Relaxed structures from a DFT study of Zn on Ga's site at the coherent twin boundary on (111) in GaAs (F-43m); a rotation twin

They can include metastable forms, forms that only their symmetry keeps from distorting, and reference structures, such as a clean host or a free molecule. Many lattices were held, and may come from another functional. Learned potentials proposed many of the starting structures, and made any amorphous part.

A periodic cell with the fault and a point defect at one site (120 As, 119 Ga and 1 Zn atoms, charge -1), relaxed in r2SCAN:
240
Lattice="12.0318 -6.9465 0 0 13.8931 0 0 0 32.7749" pbc="T T T"
As 6.016 -3.474 2.444
As 10.027 -3.474 2.445
As 0 0 2.446
As 4.01 -0.001 2.445
As 8.021 -0.001 2.441
As 2.004 3.472 2.445
As 6.015 3.472 2.444
As 10.026 3.474 2.445
As 0 6.947 2.444
As 4.01 6.946 2.441
As 8.022 6.946 2.445
As 2.005 10.42 2.445
Ga 8.022 -4.632 3.268
Ga 2.005 -1.158 3.271
Ga 6.017 -1.158 3.265
Ga 10.026 -1.158 3.265
Ga 0 2.315 3.271
Ga 4.01 2.315 3.268
Ga 8.021 2.314 3.265
Ga 2.006 5.789 3.265
Ga 6.015 5.789 3.265
Ga 10.027 5.789 3.271
Ga 0 9.262 3.268
Ga 4.011 9.261 3.265
As 8.023 -4.632 5.718
As 2.005 -1.158 5.72
As 6.018 -1.158 5.714
As 10.026 -1.157 5.714
As 0 2.315 5.72
As 4.009 2.314 5.718
As 8.021 2.313 5.714
As 2.007 5.79 5.714
As 6.014 5.788 5.714
As 10.027 5.789 5.72
As 0 9.264 5.718
As 4.012 9.26 5.714
Ga 4.014 -2.317 6.542
Ga 8.023 -2.316 6.546
Ga 6.015 1.157 6.546
Ga 10.027 1.159 6.546
Ga 0.001 4.635 6.542
Ga 4.01 4.63 6.546
Ga 8.019 4.629 6.542
Ga 2.006 8.106 6.546
Ga 6.017 8.104 6.546
Ga 10.028 -5.789 6.557
Ga 2.005 1.158 6.556
Ga 0 11.578 6.557
As 10.034 -5.794 9.018
As 4.014 -2.318 9.001
As 8.026 -2.317 9.009
As 1.997 1.153 9.017
As 6.012 1.155 9.009
As 10.027 1.163 9.01
As 0 4.635 9.001
As 4.006 4.628 9.009
As 8.017 4.628 9.001
As 2.006 8.109 9.009
As 6.02 8.101 9.009
As 0 11.587 9.017
Ga 8.029 -4.636 9.835
Ga 6.018 -1.163 9.83
Ga 10.03 -1.153 9.83
Ga 4.001 2.31 9.835
Ga 8.015 2.316 9.83
Ga 2.002 5.793 9.83
Ga 6.013 5.783 9.83
Ga 0 9.272 9.835
Ga 4.016 9.263 9.83
Ga 2.017 -1.165 9.86
Ga 0 2.33 9.86
Ga 10.014 5.781 9.86
As 8.034 -4.638 12.286
As 6.023 -1.161 12.282
As 1.987 -1.147 12.289
As 10.027 -1.15 12.282
As 0 2.294 12.289
As 3.999 2.309 12.286
As 8.015 2.312 12.282
As 2.007 5.796 12.282
As 6.01 5.786 12.282
As 10.046 5.8 12.289
As 0 9.277 12.286
As 4.018 9.258 12.282
Ga 6.027 -3.479 13.087
Ga 10.057 -3.475 13.077
Zn 0.001 -0.001 13.107
Ga 3.994 -0.026 13.076
Ga 8.021 0 13.09
Ga 1.974 3.472 13.076
Ga 6.005 3.467 13.087
Ga 10.012 3.501 13.076
Ga 4.011 6.947 13.09
Ga 8.038 6.921 13.077
Ga 0.001 6.959 13.087
Ga 2.019 10.447 13.077
As 6.017 -3.473 15.548
As 10.029 -3.482 15.544
As 0 0.001 15.54
As 4.001 0.003 15.544
As 2.003 3.465 15.543
As 6.015 3.473 15.549
As 10.034 3.48 15.544
As 0 6.948 15.549
As 8.03 6.95 15.544
As 1.998 10.427 15.544
As 8.021 0.001 15.55
As 4.011 6.946 15.551
Ga 10.053 -5.804 16.369
Ga 4.006 -2.313 16.356
Ga 8.029 -2.32 16.358
Ga 1.978 1.143 16.369
Ga 6.007 1.154 16.358
Ga 10.027 1.167 16.358
Ga 0 4.626 16.356
Ga 4.003 4.626 16.358
Ga 8.026 4.634 16.356
Ga 2.005 8.114 16.358
Ga 6.023 8.1 16.358
Ga -0.001 11.609 16.37
As 10.02 -5.785 18.832
As 4.009 -2.314 18.82
As 8.021 -2.316 18.822
As 2.01 1.161 18.832
As 6.015 1.159 18.822
As 10.028 1.158 18.822
As 0 4.63 18.82
As 4.011 4.63 18.822
As 8.022 4.632 18.82
As 2.005 8.105 18.822
As 6.017 8.105 18.822
As 0 11.571 18.832
Ga 8.019 -4.63 19.644
Ga 2.003 -1.157 19.64
Ga 6.014 -1.157 19.636
Ga 10.026 -1.158 19.636
Ga -0.001 2.313 19.64
Ga 4.011 2.316 19.644
Ga 8.021 2.316 19.636
Ga 2.005 5.788 19.636
Ga 6.016 5.789 19.636
Ga 10.028 5.79 19.64
Ga 0 9.261 19.644
Ga 4.01 9.263 19.636
As 8.019 -4.63 22.103
As 2.006 -1.158 22.1
As 6.015 -1.158 22.097
As 10.026 -1.158 22.097
As -0.001 2.316 22.1
As 4.012 2.317 22.103
As 8.021 2.316 22.097
As 2.005 5.788 22.097
As 6.016 5.789 22.097
As 10.025 5.788 22.1
As 0 9.259 22.103
As 4.01 9.262 22.097
Ga 6.014 -3.472 22.923
Ga 10.025 -3.473 22.922
Ga -0.001 0 22.921
Ga 4.01 0 22.922
Ga 8.021 0 22.919
Ga 2.005 3.473 22.922
Ga 6.017 3.474 22.923
Ga 10.026 3.472 22.922
Ga 0 6.944 22.923
Ga 4.01 6.946 22.919
Ga 8.02 6.946 22.922
Ga 2.005 10.419 22.922
As 6.015 -3.473 25.395
As 10.026 -3.473 25.394
As -0.001 -0.001 25.394
As 4.01 0 25.394
As 8.021 0 25.393
As 2.005 3.473 25.394
As 6.016 3.473 25.395
As 10.026 3.473 25.394
As 0 6.945 25.395
As 4.01 6.946 25.393
As 8.021 6.946 25.394
As 2.005 10.419 25.394
Ga 8.021 -4.631 26.214
Ga 2.005 -1.158 26.215
Ga 6.016 -1.157 26.214
Ga 10.026 -1.158 26.215
Ga 0 2.315 26.214
Ga 4.011 2.315 26.214
Ga 8.021 2.315 26.215
Ga 2.006 5.789 26.215
Ga 6.016 5.789 26.215
Ga 10.026 5.789 26.215
Ga 0 9.262 26.214
Ga 4.01 9.261 26.215
As 8.021 -4.632 28.669
As 2.005 -1.159 28.67
As 6.015 -1.158 28.67
As 10.026 -1.158 28.67
As -0.001 2.315 28.67
As 4.01 2.315 28.669
As 8.02 2.314 28.67
As 2.005 5.788 28.67
As 6.015 5.788 28.67
As 10.026 5.788 28.67
As -0.001 9.261 28.669
As 4.01 9.261 28.67
Ga 10.026 -5.789 29.489
Ga 4.01 -2.316 29.489
Ga 8.021 -2.316 29.489
Ga 2.005 1.157 29.489
Ga 6.015 1.157 29.489
Ga 10.026 1.158 29.489
Ga 0 4.631 29.489
Ga 4.01 4.63 29.489
Ga 8.021 4.63 29.489
Ga 2.005 8.104 29.489
Ga 6.016 8.104 29.489
Ga 0 11.577 29.49
As 10.026 -5.79 31.945
As 4.01 -2.316 31.944
As 8.021 -2.317 31.944
As 2.005 1.157 31.945
As 6.015 1.157 31.944
As 10.026 1.158 31.944
As -0.001 4.63 31.944
As 4.01 4.63 31.944
As 8.021 4.63 31.945
As 2.004 8.104 31.944
As 6.016 8.104 31.944
As -0.001 11.577 31.945
Ga 6.016 -3.474 32.766
Ga 10.026 -3.474 32.766
Ga 0 0 32.767
Ga 4.01 -0.001 32.767
Ga 8.021 -0.001 32.764
Ga 2.005 3.473 32.767
Ga 6.015 3.473 32.766
Ga 10.026 3.473 32.767
Ga 0 6.946 32.766
Ga 4.01 6.946 32.764
Ga 8.021 6.946 32.767
Ga 2.005 10.42 32.767

A periodic cell with the fault and a point defect at one site (120 As, 119 Ga and 1 Zn atoms, charge -1), relaxed in r2SCAN:
240
Lattice="12.0318 -6.9465 0 0 13.8931 0 0 0 32.7749" pbc="T T T"
As 6.016 -3.474 2.435
As 10.034 -3.481 2.43
As 0 -0.001 2.424
As 4.002 -0.004 2.43
As 8.022 -0.001 2.437
As 1.999 3.466 2.43
As 6.017 3.473 2.435
As 10.029 3.482 2.43
As 0 6.945 2.435
As 4.011 6.946 2.437
As 8.031 6.943 2.43
As 2.003 10.428 2.43
Ga 8.026 -4.634 3.242
Ga 6.008 -1.154 3.244
Ga 10.028 -1.168 3.244
Ga 4.007 2.312 3.242
Ga 8.03 2.32 3.244
Ga 2.005 5.779 3.244
Ga 6.025 5.792 3.244
Ga 0.001 9.267 3.242
Ga 4.003 9.267 3.244
Ga 1.979 -1.143 3.255
Ga 0.001 2.284 3.255
Ga 10.055 5.804 3.254
As 8.023 -4.633 5.706
As 2.012 -1.162 5.716
As 6.017 -1.16 5.707
As 10.029 -1.159 5.706
As 0.001 2.32 5.716
As 4.011 2.313 5.706
As 8.022 2.315 5.707
As 2.006 5.787 5.707
As 6.018 5.787 5.707
As 10.022 5.784 5.716
As 0.001 9.262 5.706
As 4.012 9.262 5.707
Ga 10.03 -5.791 6.53
Ga 4.013 -2.317 6.535
Ga 8.023 -2.317 6.526
Ga 2.005 1.155 6.53
Ga 6.017 1.156 6.526
Ga 10.028 1.157 6.526
Ga 0.002 4.631 6.535
Ga 4.012 4.629 6.526
Ga 8.022 4.629 6.535
Ga 2.007 8.104 6.526
Ga 6.018 8.103 6.526
Ga 0.002 11.579 6.53
As 10.027 -5.79 9.005
As 4.014 -2.318 9.008
As 8.023 -2.317 9.002
As 2.007 1.157 9.006
As 6.017 1.156 9.002
As 10.028 1.156 9.002
As 0.001 4.632 9.008
As 4.012 4.63 9.002
As 8.021 4.628 9.008
As 2.007 8.103 9.002
As 6.017 8.103 9.002
As 0.001 11.575 9.006
Ga 8.022 -4.633 9.822
Ga 2.006 -1.16 9.823
Ga 6.018 -1.159 9.823
Ga 10.026 -1.159 9.823
Ga 0.001 2.314 9.823
Ga 4.012 2.314 9.823
Ga 8.022 2.313 9.823
Ga 2.007 5.788 9.823
Ga 6.016 5.787 9.823
Ga 10.027 5.787 9.823
Ga 0.001 9.26 9.823
Ga 4.012 9.259 9.823
As 8.022 -4.631 12.28
As 2.007 -1.159 12.281
As 6.018 -1.158 12.281
As 10.027 -1.159 12.28
As 0.002 2.315 12.281
As 4.013 2.315 12.28
As 8.023 2.314 12.281
As 2.008 5.788 12.28
As 6.017 5.788 12.281
As 10.028 5.788 12.281
As 0.002 9.26 12.28
As 4.012 9.26 12.281
Ga 6.017 -3.474 13.098
Ga 10.028 -3.475 13.098
Ga 0.001 -0.001 13.099
Ga 4.012 -0.001 13.098
Ga 8.022 -0.001 13.1
Ga 2.007 3.472 13.098
Ga 6.018 3.473 13.098
Ga 10.028 3.472 13.098
Ga 0.001 6.945 13.098
Ga 4.012 6.946 13.1
Ga 8.022 6.946 13.098
Ga 2.006 10.419 13.098
As 6.016 -3.473 15.555
As 10.027 -3.473 15.555
As 0.001 0 15.556
As 4.011 0 15.555
As 8.022 0 15.556
As 2.006 3.473 15.555
As 6.017 3.474 15.555
As 10.027 3.473 15.555
As 0.001 6.946 15.555
As 4.011 6.947 15.556
As 8.022 6.947 15.555
As 2.006 10.42 15.555
Ga 10.027 -5.789 16.375
Ga 4.011 -2.315 16.375
Ga 8.022 -2.316 16.375
Ga 2.006 1.158 16.375
Ga 6.016 1.158 16.375
Ga 10.027 1.158 16.375
Ga 0 4.631 16.375
Ga 4.011 4.631 16.375
Ga 8.022 4.631 16.375
Ga 2.005 8.104 16.375
Ga 6.016 8.104 16.375
Ga 0 11.577 16.376
As 10.026 -5.788 18.831
As 4.01 -2.314 18.831
As 8.021 -2.315 18.83
As 2.005 1.159 18.831
As 6.016 1.159 18.83
As 10.027 1.159 18.83
As 0 4.632 18.83
As 4.011 4.632 18.83
As 8.021 4.632 18.831
As 2.005 8.105 18.83
As 6.016 8.106 18.83
As 0 11.579 18.831
Ga 8.021 -4.63 19.652
Ga 2.005 -1.157 19.652
Ga 6.015 -1.156 19.651
Ga 10.026 -1.157 19.651
Ga -0.001 2.316 19.652
Ga 4.01 2.316 19.652
Ga 8.021 2.316 19.651
Ga 2.005 5.79 19.651
Ga 6.015 5.79 19.651
Ga 10.026 5.79 19.652
Ga 0 9.263 19.653
Ga 4.01 9.263 19.651
As 8.02 -4.629 22.104
As 2.004 -1.156 22.104
As 6.015 -1.155 22.102
As 10.025 -1.157 22.102
As -0.001 2.316 22.104
As 4.01 2.317 22.104
As 8.021 2.317 22.102
As 2.005 5.79 22.102
As 6.015 5.791 22.102
As 10.026 5.791 22.104
As -0.001 9.264 22.104
As 4.009 9.263 22.102
Ga 12.03 -6.945 22.936
Ga 6.013 -3.471 22.93
Ga 10.025 -3.472 22.933
Ga 4.009 0.001 22.933
Ga 8.02 0.001 22.932
Ga 12.03 0 22.93
Ga 2.003 3.474 22.933
Ga 6.016 3.475 22.93
Ga 10.025 3.475 22.933
Ga 4.009 6.948 22.932
Ga 8.02 6.948 22.933
Ga 2.004 10.422 22.933
As 6.011 -3.469 25.393
As 10.026 -3.474 25.397
As -0.001 0.002 25.4
As 4.007 0.002 25.397
As 8.02 0.002 25.397
As 2.004 3.473 25.397
As 6.019 3.477 25.393
As 10.027 3.477 25.397
As -0.001 6.944 25.393
As 4.009 6.948 25.397
As 8.022 6.949 25.397
As 2.003 10.423 25.397
Ga 8.016 -4.627 26.218
Ga 2.004 -1.155 26.232
Ga 6.013 -1.154 26.222
Ga 10.025 -1.159 26.222
Ga -0.001 2.316 26.232
Ga 4.014 2.32 26.218
Ga 8.023 2.318 26.222
Ga 2.005 5.788 26.222
Ga 6.017 5.792 26.222
Ga 10.027 5.791 26.233
Ga -0.001 9.259 26.218
Ga 4.007 9.265 26.222
As 8.017 -4.628 28.663
As 1.996 -1.152 28.679
As 6.011 -1.155 28.671
As 10.025 -1.162 28.671
As -0.001 2.307 28.679
As 4.013 2.318 28.663
As 8.024 2.319 28.671
As 2.004 5.785 28.671
As 6.019 5.792 28.671
As 10.033 5.794 28.679
As -0.001 9.259 28.663
As 4.005 9.265 28.671
Ga 10.013 -5.781 29.519
Ga 4.001 -2.309 29.495
Ga 8.015 -2.316 29.489
Ga 2.017 1.166 29.518
Ga 6.017 1.164 29.489
Ga 10.029 1.155 29.489
Ga -0.001 4.622 29.495
Ga 4.015 4.631 29.489
Ga 8.029 4.637 29.495
Ga 2.001 8.101 29.489
Ga 6.013 8.11 29.489
Ga -0.001 11.565 29.519
As 10.045 -5.8 31.949
As 3.998 -2.308 31.947
As 8.015 -2.312 31.943
As 1.988 1.147 31.949
As 10.026 1.15 31.942
As 6.023 1.16 31.943
As 0 4.617 31.947
As 4.017 4.635 31.942
As 8.033 4.638 31.947
As 2.006 8.097 31.943
As 6.009 8.107 31.943
As 0 11.598 31.949
Ga 6.005 -3.467 32.749
Ga 10.013 -3.501 32.737
Ga 3.994 0.026 32.738
Ga 2.02 3.446 32.738
Ga 6.027 3.479 32.749
Ga 10.057 3.475 32.738
Ga 0 6.934 32.749
Ga 8.038 6.972 32.737
Ga 1.975 10.422 32.738
Zn 0.001 0 32.765
Ga 8.022 0 32.752
Ga 4.011 6.946 32.752
